Relaxed surfaces of Nb2O3 (R-3)

Miller indices refer to the conventional cell with roughly a = 8.0 Å, c = 14.5 Å. A slab's termination, or an adsorbate's site, needn't be the most stable one. Unless it was free, the lattice is the bulk crystal's, which may come from another functional.

A (10-11) slab (16 Nb and 24 O atoms), relaxed in r2SCAN:
40
Lattice="6.7191 0 0 -1.8725 6.4529 0 0 0 26.4114" pbc="T T F"
O 3.983 2.272 7.478
O 0.03 0.917 7.847
Nb 4.655 0.603 8.235
O 0.875 6.356 8.598
O 3.603 5.146 8.718
Nb -1.132 5.816 8.788
O -0.706 3.895 8.994
Nb 4.095 3.063 9.22
Nb -0.082 2.061 9.703
O 2.146 2.641 9.908
Nb 3.04 0.768 10.432
O 0.943 0.273 10.54
Nb 3.736 6.1 10.746
O 1.701 5.365 11.217
O 4.003 3.975 11.34
O 0.165 2.904 11.657
Nb 1.975 3.596 11.791
Nb 4.961 2.201 11.867
O 2.941 1.715 12.304
O 5.706 0.39 12.739
O 2.115 3.829 13.672
O 4.88 2.504 14.108
Nb 2.86 2.018 14.544
Nb 5.846 0.623 14.62
O 0.936 1.315 14.755
O 3.818 0.245 15.071
O 4.248 5.307 15.194
Nb 2.212 4.572 15.666
O 0.158 3.946 15.871
Nb 4.781 3.452 15.98
O 5.675 1.578 16.503
Nb 1.184 2.158 16.708
Nb 3.726 1.156 17.191
O 1.808 0.324 17.417
Nb 0.361 4.856 17.624
O 2.345 5.526 17.694
O 5.073 4.316 17.814
Nb 3.165 3.616 18.176
O 1.071 3.302 18.565
O 3.838 1.947 18.934

A (21-34) slab (40 Nb and 60 O atoms), relaxed in r2SCAN:
100
Lattice="6.7191 0 0 2.974 19.0249 0 0 0 23.8352" pbc="T T F"
O 4.81 5.609 7.116
O 6.079 1.697 7.401
O 2.168 6.924 7.403
O 6.629 15.783 7.356
O 3.644 17.211 7.423
O 2.289 0.537 7.502
O 0.922 4.361 7.609
Nb 2.848 5.128 7.607
O 3.877 3.07 7.68
Nb 5.714 3.987 7.682
O 2.271 14.46 7.693
Nb 4.262 0.873 7.811
O 3.803 10.82 7.805
O 7.95 12.207 7.812
O 5.009 13.487 7.861
Nb 3.276 12.8 8.018
Nb 8.477 16.556 7.979
Nb 0.274 0.037 8.062
Nb 6.989 13.948 8.118
Nb 5.799 17.58 8.054
O 4.275 8.029 9.218
Nb 4.947 5.919 9.339
Nb 2.302 7.122 9.322
Nb 4.061 9.906 9.385
O 5.799 3.839 9.694
Nb 1.196 4.507 9.737
O 2.036 9.631 9.701
O 4.105 1.198 9.822
O 7.061 6.521 9.757
O 5.824 10.628 9.802
Nb 2.043 0.541 9.9
O 1.818 2.59 9.894
Nb 3.707 3.414 9.857
Nb 7.732 11.502 9.93
O 3.068 12.303 9.856
Nb 7.94 18.301 9.899
O 6.962 13.531 9.958
O 8.67 16.282 10.014
O 0.106 0.052 10.073
O 5.904 17.622 10.087
Nb 3.167 5.5 11.517
O 5.079 6.248 11.541
O 2.179 7.399 11.522
O 3.831 10.24 11.469
O 3.809 3.593 11.845
O 1.116 4.954 11.765
O 6.598 8.706 11.839
Nb 1.827 9.58 11.819
Nb 6.862 6.809 11.895
Nb 5.997 10.675 11.917
Nb 2.925 12.166 11.918
Nb 8.779 16.032 11.94
O 2.139 0.223 11.99
Nb 7.095 13.261 12.017
O 2.325 14.135 11.997
O 7.806 17.887 12.07
O 6.743 15.442 12.313
O 3.844 16.593 12.294
Nb 5.755 17.341 12.318
O 5.091 12.601 12.366
O 3.018 5.219 13.748
O 5.842 3.764 13.762
O 6.971 6.559 13.821
O 4.13 1.226 13.941
Nb 3.905 3.275 13.936
Nb 0.982 4.54 13.936
O 1.96 9.31 13.877
Nb 7.909 11.339 13.905
Nb 2.241 0.402 13.979
O 1.843 2.618 14.013
O 5.854 10.538 13.979
O 3.098 12.213 14.033
O 6.886 13.21 14.134
O 8.58 16.32 14.078
Nb 7.726 18.334 14.099
O 3.123 19.002 14.142
Nb 4.861 12.935 14.45
Nb 6.62 15.719 14.513
Nb 3.975 16.922 14.497
O 4.647 14.812 14.617
Nb 1.933 8.893 15.717
Nb 5.674 3.78 15.774
Nb 3.123 5.261 15.781
Nb 5.646 10.041 15.818
Nb 7.164 6.285 15.856
Nb 1.686 2.944 16.024
O 3.913 9.354 15.974
O 7.691 10.634 16.023
O 5.119 12.021 16.03
O 6.652 8.382 16.142
O 2.071 0.746 16.155
Nb 6.074 17.713 16.228
O 8 18.48 16.226
Nb 3.208 18.854 16.154
O 3.659 3.28 16.334
O 6.588 2.119 16.435
O 5.278 5.63 16.413
O 6.754 15.917 16.432
O 2.293 7.058 16.479
O 4.112 17.232 16.719
